Relaxed structures from a DFT study of gaseous nHexNH2; name: hexylamine

They can include metastable forms and fragments. An ion may have rearranged or come apart. Learned potentials proposed many of the starting structures.

The neutral form of the molecule with SMILES CCCCCCN (6 C, 15 H and 1 N atoms, singlet), relaxed in ωB97X-D3(BJ):
22
pbc="F F F"
C -3.64 0.243 -0.267
C -2.23 0.37 -0.843
C -1.137 -0.026 0.15
C 0.277 0.099 -0.417
C 1.366 -0.303 0.576
C 2.777 -0.175 0.011
N 3.772 -0.606 0.995
H -4.407 0.533 -1.003
H -3.849 -0.795 0.043
H -3.766 0.884 0.62
H -2.058 1.41 -1.176
H -2.141 -0.256 -1.749
H -1.306 -1.066 0.484
H -1.223 0.6 1.057
H 0.446 1.14 -0.749
H 0.362 -0.525 -1.325
H 1.213 -1.344 0.908
H 1.283 0.324 1.484
H 2.872 -0.826 -0.875
H 2.931 0.865 -0.345
H 4.708 -0.546 0.613
H 3.748 -0.002 1.809

The cation of the molecule with SMILES CCCCCCN (6 C, 15 H and 1 N atoms, charge +1, doublet), relaxed in ωB97X-D3(BJ):
22
pbc="F F F"
C -3.225 0.326 -1.628
C -1.706 0.17 -1.667
C -1.09 0.112 -0.265
C 0.435 -0.045 -0.314
C 1.008 -0.1 1.102
C 2.604 -0.265 1.003
N 3.119 -0.315 2.302
H -3.643 0.365 -2.645
H -3.7 -0.519 -1.104
H -3.519 1.252 -1.109
H -1.258 1.01 -2.225
H -1.437 -0.747 -2.219
H -1.531 -0.73 0.296
H -1.35 1.03 0.29
H 0.88 0.799 -0.867
H 0.698 -0.966 -0.861
H 0.611 -0.956 1.668
H 0.794 0.823 1.662
H 2.806 -1.206 0.473
H 2.994 0.613 0.468
H 3.167 -1.189 2.822
H 3.343 0.535 2.818

The neutral form of the molecule with SMILES [CH2]CCCCC (6 C and 13 H atoms, doublet), relaxed in ωB97X-D3(BJ):
19
pbc="F F F"
C 2.672 0.254 -0.873
C 2.093 -0.855 -0.06
C 0.842 -0.459 0.732
C -0.352 -0.1 -0.153
C -1.594 0.311 0.637
C -2.784 0.663 -0.254
H 3.337 0.048 -1.717
H 2.576 1.293 -0.541
H 1.864 -1.719 -0.712
H 2.86 -1.232 0.651
H 1.085 0.399 1.385
H 0.56 -1.286 1.408
H -0.066 0.717 -0.84
H -0.597 -0.964 -0.798
H -1.344 1.175 1.28
H -1.874 -0.506 1.326
H -2.539 1.5 -0.93
H -3.075 -0.195 -0.883
H -3.663 0.958 0.34

The cation of the molecule with SMILES [CH2]CCCCC (6 C and 13 H atoms, charge +1, singlet), relaxed in ωB97X-D3(BJ):
19
pbc="F F F"
C 2.497 -0.256 -0.828
C 1.375 -0.76 0
C 0.938 -0.159 1.212
C -0.14 0.406 0.169
C -1.567 -0.018 0.529
C -2.59 0.495 -0.481
H 2.343 -0.422 -1.903
H 2.742 0.794 -0.615
H 0.931 -1.728 -0.272
H 3.364 -0.873 -0.524
H 1.56 0.635 1.636
H 0.446 -0.798 1.951
H 0.047 1.488 0.096
H 0.029 0.075 -0.892
H -1.787 0.365 1.538
H -1.605 -1.119 0.595
H -2.566 1.593 -0.553
H -2.412 0.079 -1.486
H -3.604 0.204 -0.174

The anion of the molecule with SMILES [CH2]CCCCC (6 C and 13 H atoms, charge -1, singlet), relaxed in ωB97X-D3(BJ):
19
pbc="F F F"
C 2.059 0.814 -1.718
C 2.222 0.115 -0.371
C 1.039 0.328 0.591
C -0.277 -0.214 0.038
C -1.481 0.012 0.955
C -2.791 -0.537 0.386
H 1.402 0.229 -2.4
H 3.044 0.906 -2.226
H 2.382 -1.001 -0.405
H 3.125 0.509 0.138
H 0.928 1.415 0.76
H 1.24 -0.15 1.575
H -0.453 0.275 -0.936
H -0.17 -1.298 -0.165
H -1.588 1.095 1.144
H -1.287 -0.451 1.942
H -3.023 -0.067 -0.585
H -2.723 -1.625 0.215
H -3.646 -0.356 1.061

The neutral form of the molecule with SMILES CCCCCC[NH] (6 C, 14 H and 1 N atoms, doublet), relaxed in ωB97X-D3(BJ):
21
pbc="F F F"
C -1.331 2.017 1.497
C -0.866 2.187 0.051
C -0.736 0.872 -0.725
C 0.32 -0.086 -0.173
C 0.482 -1.349 -1.018
C 1.494 -2.33 -0.434
N 1.065 -2.861 0.835
H -2.291 1.475 1.542
H -0.604 1.449 2.099
H -1.475 2.993 1.988
H 0.106 2.713 0.036
H -1.574 2.844 -0.482
H -1.716 0.359 -0.74
H -0.498 1.1 -1.78
H 0.064 -0.387 0.856
H 1.292 0.439 -0.111
H 0.791 -1.078 -2.043
H -0.491 -1.863 -1.107
H 1.671 -3.172 -1.138
H 2.486 -1.84 -0.322
H 1.811 -3.48 1.171

The cation of the molecule with SMILES CCCCCC[NH] (6 C, 14 H and 1 N atoms, charge +1, singlet), relaxed in ωB97X-D3(BJ):
21
pbc="F F F"
C -1.352 1.976 1.47
C -0.85 2.145 0.036
C -0.761 0.839 -0.759
C 0.248 -0.163 -0.186
C 0.344 -1.423 -1.042
C 1.283 -2.465 -0.589
N 2.003 -2.361 0.47
H -2.329 1.466 1.492
H -0.653 1.396 2.095
H -1.479 2.954 1.957
H 0.138 2.639 0.038
H -1.524 2.826 -0.508
H -1.756 0.361 -0.799
H -0.481 1.064 -1.803
H -0.052 -0.437 0.841
H 1.239 0.324 -0.123
H 0.63 -1.196 -2.088
H -0.636 -1.928 -1.149
H 1.393 -3.392 -1.167
H 1.953 -1.53 1.054
H 2.642 -3.095 0.759

The anion of the molecule with SMILES CCCCCC[NH] (6 C, 14 H and 1 N atoms, charge -1, singlet), relaxed in ωB97X-D3(BJ):
21
pbc="F F F"
C -2.182 0.018 1.76
C -1.434 -0.241 0.452
C -0.586 0.953 0.021
C 0.117 0.764 -1.328
C 1.055 -0.448 -1.441
C 2.188 -0.521 -0.398
N 1.694 -0.923 0.891
H -1.46 0.223 2.568
H -2.787 -0.853 2.067
H -2.86 0.888 1.682
H -0.737 -1.084 0.598
H -2.154 -0.509 -0.348
H 0.186 1.095 0.795
H -1.216 1.866 -0.028
H -0.649 0.699 -2.129
H 0.702 1.679 -1.545
H 1.491 -0.429 -2.461
H 0.474 -1.385 -1.361
H 2.694 0.495 -0.441
H 2.962 -1.208 -0.846
H 2.504 -1.078 1.493

The neutral form of the molecule with SMILES CCCCC[CH]N (6 C, 14 H and 1 N atoms, doublet), relaxed in ωB97X-D3(BJ):
21
pbc="F F F"
C -3.151 0.73 0.035
C -2.104 -0.246 -0.499
C -0.668 0.21 -0.236
C 0.386 -0.758 -0.773
C 1.827 -0.316 -0.496
C 2.166 -0.289 0.961
N 3.383 0.293 1.337
H -4.175 0.377 -0.165
H -3.042 1.724 -0.431
H -3.048 0.864 1.125
H -2.248 -0.387 -1.586
H -2.256 -1.24 -0.043
H -0.516 0.349 0.849
H -0.511 1.206 -0.692
H 0.224 -1.757 -0.328
H 0.247 -0.884 -1.86
H 1.989 0.69 -0.93
H 2.524 -0.987 -1.043
H 1.842 -1.124 1.594
H 3.523 0.392 2.332
H 3.608 1.152 0.851

The cation of the molecule with SMILES CCCCC[CH]N (6 C, 14 H and 1 N atoms, charge +1, singlet), relaxed in ωB97X-D3(BJ):
21
pbc="F F F"
C -2.093 0.384 0.868
C -1.903 -0.761 -0.128
C -0.556 -0.711 -0.858
C 0.642 -1.053 0.049
C 1.957 -0.428 -0.41
C 2.084 1.031 -0.211
N 1.192 1.759 0.357
H -2.027 1.365 0.364
H -1.359 0.353 1.695
H -3.082 0.344 1.347
H -2.712 -0.726 -0.874
H -2.005 -1.731 0.388
H -0.561 -1.408 -1.711
H -0.436 0.293 -1.309
H 0.776 -2.144 0.086
H 0.45 -0.761 1.098
H 2.163 -0.614 -1.481
H 2.838 -0.861 0.105
H 2.996 1.546 -0.544
H 1.325 2.757 0.489
H 0.309 1.363 0.679

The anion of the molecule with SMILES CCCCC[CH]N (6 C, 14 H and 1 N atoms, charge -1, singlet), relaxed in ωB97X-D3(BJ):
21
pbc="F F F"
C -2.475 -0.358 -2.042
C -1.91 -0.359 -0.62
C -0.386 -0.474 -0.573
C 0.197 -0.504 0.839
C 1.735 -0.379 0.86
C 2.275 0.979 0.445
N 2.19 1.954 1.56
H -2.216 -1.292 -2.57
H -2.054 0.476 -2.628
H -3.574 -0.259 -2.053
H -2.368 -1.186 -0.044
H -2.214 0.571 -0.105
H -0.073 -1.388 -1.116
H 0.087 0.377 -1.094
H -0.225 0.338 1.42
H -0.131 -1.43 1.356
H 2.149 -1.165 0.194
H 2.057 -0.668 1.908
H 3.351 0.858 0.196
H 1.284 2.403 1.585
H 2.301 1.504 2.483

The neutral form of the molecule with SMILES [CH2]CCCN (4 C, 10 H and 1 N atoms, doublet), relaxed in ωB97X-D3(BJ):
15
pbc="F F F"
C 1.836 0.617 -0.737
C 1.217 -0.479 0.064
C 0.039 -0.015 0.931
C -1.179 0.427 0.12
N -1.74 -0.698 -0.632
H 1.872 1.64 -0.347
H 2.4 0.401 -1.649
H 1.983 -0.935 0.726
H 0.88 -1.29 -0.603
H 0.362 0.822 1.575
H -0.261 -0.83 1.614
H -0.867 1.196 -0.607
H -1.911 0.907 0.8
H -2.155 -1.375 0
H -2.475 -0.388 -1.256

The cation of the molecule with SMILES [CH2]CCCN (4 C, 10 H and 1 N atoms, charge +1, singlet), relaxed in ωB97X-D3(BJ):
15
pbc="F F F"
C 1.637 0.886 -0.622
C 1.158 -0.444 -0.044
C -0.119 -0.339 0.827
C -1.288 0.129 0.06
N -2.398 -0.514 -0.015
H 1.798 1.636 0.17
H 2.596 0.746 -1.142
H 1.934 -0.871 0.609
H 0.99 -1.183 -0.844
H 0.05 0.424 1.611
H -0.347 -1.293 1.329
H 0.938 1.31 -1.361
H -1.237 1.075 -0.496
H -2.528 -1.399 0.47
H -3.185 -0.164 -0.553

The anion of the molecule with SMILES [CH2]CCCN (4 C, 10 H and 1 N atoms, charge -1, singlet), relaxed in ωB97X-D3(BJ):
15
pbc="F F F"
C -0.432 0.832 -1.494
C -1.044 0.725 -0.09
C -0.527 -0.476 0.726
C 0.983 -0.443 1.006
N 1.843 -0.616 -0.17
H -0.864 0.031 -2.142
H -0.726 1.799 -1.96
H -0.792 1.638 0.491
H -2.166 0.67 -0.047
H -0.766 -1.412 0.181
H -1.066 -0.535 1.696
H 1.229 0.536 1.46
H 1.243 -1.206 1.767
H 1.676 -1.551 -0.537
H 1.407 0.01 -0.885
